Relaxed crystal structures

FeRhSb4 (P2/m), relaxed in r2SCAN:
{"group": "P2/m", "cell": {"a": 5.658, "b": 3.554, "c": 6.569, "beta": 89.86}, "sites": [["Fe", "1a", 0, 0, 0], ["Rh", "1h", 0.5, 0.5, 0.5], ["Sb", "2m", 0.1944, 0, 0.64], ["Sb", "2n", 0.2991, 0.5, 0.1378]]}

FeSb2 (Pnnm), relaxed in r2SCAN:
{"group": "Pnnm", "cell": {"a": 5.697, "b": 6.544, "c": 3.403}, "sites": [["Fe", "2a", 0, 0, 0], ["Sb", "4g", 0.1959, 0.3584, 0]]}

FeSb2 (Pnnm), no spin, relaxed in r2SCAN:
{"group": "Pnnm", "cell": {"a": 5.796, "b": 6.514, "c": 3.149}, "sites": [["Fe", "2a", 0, 0, 0], ["Sb", "4g", 0.1899, 0.3557, 0]]}

FeRh8 (I4/mmm), relaxed in r2SCAN:
{"group": "I4/mmm", "cell": {"a": 8.04, "c": 3.788}, "sites": [["Fe", "2a", 0, 0, 0], ["Rh", "8h", 0.3347, 0.3347, 0], ["Rh", "8i", 0.3323, 0, 0]]}

Fe2Rh3 (I4/mmm), relaxed in r2SCAN:
{"group": "I4/mmm", "cell": {"a": 2.978, "c": 15.388}, "sites": [["Rh", "2a", 0, 0, 0], ["Fe", "4e", 0, 0, 0.4003], ["Rh", "4e", 0, 0, 0.1907]]}

Fe3Rh4Sb (P4/mmm), relaxed in r2SCAN:
{"group": "P4/mmm", "cell": {"a": 3.026, "c": 12.676}, "sites": [["Sb", "1a", 0, 0, 0], ["Rh", "2h", 0.5, 0.5, 0.1512], ["Fe", "2g", 0, 0, 0.2655], ["Rh", "2h", 0.5, 0.5, 0.3834], ["Fe", "1b", 0, 0, 0.5]]}

FeRh3 (I4/mmm), relaxed in r2SCAN:
{"group": "I4/mmm", "cell": {"a": 3.779, "c": 15.121}, "sites": [["Fe", "4e", 0, 0, 0.1239], ["Rh", "4c", 0, 0.5, 0], ["Rh", "4d", 0, 0.5, 0.25], ["Rh", "4e", 0, 0, 0.3744]]}

FeRh5 (P-3m1), relaxed in r2SCAN:
{"group": "P-3m1", "cell": {"a": 2.687, "c": 12.995}, "sites": [["Fe", "1a", 0, 0, 0], ["Rh", "2d", "1/3", "2/3", 0.1602], ["Rh", "2d", "2/3", "1/3", 0.3327], ["Rh", "1b", 0, 0, 0.5]]}

FeRh8 (P-3m1), relaxed in r2SCAN:
{"group": "P-3m1", "cell": {"a": 2.688, "c": 19.571}, "sites": [["Fe", "1a", 0, 0, 0], ["Rh", "2d", "1/3", "2/3", 0.1063], ["Rh", "2d", "2/3", "1/3", 0.2207], ["Rh", "2c", 0, 0, 0.332], ["Rh", "2d", "1/3", "2/3", 0.4439]]}

FeRh8 (P-3m1), relaxed in PBE:
{"group": "P-3m1", "cell": {"a": 2.703, "c": 19.717}, "sites": [["Fe", "1a", 0, 0, 0], ["Rh", "2d", "1/3", "2/3", 0.1058], ["Rh", "2d", "2/3", "1/3", 0.2201], ["Rh", "2c", 0, 0, 0.3317], ["Rh", "2d", "1/3", "2/3", 0.4438]]}
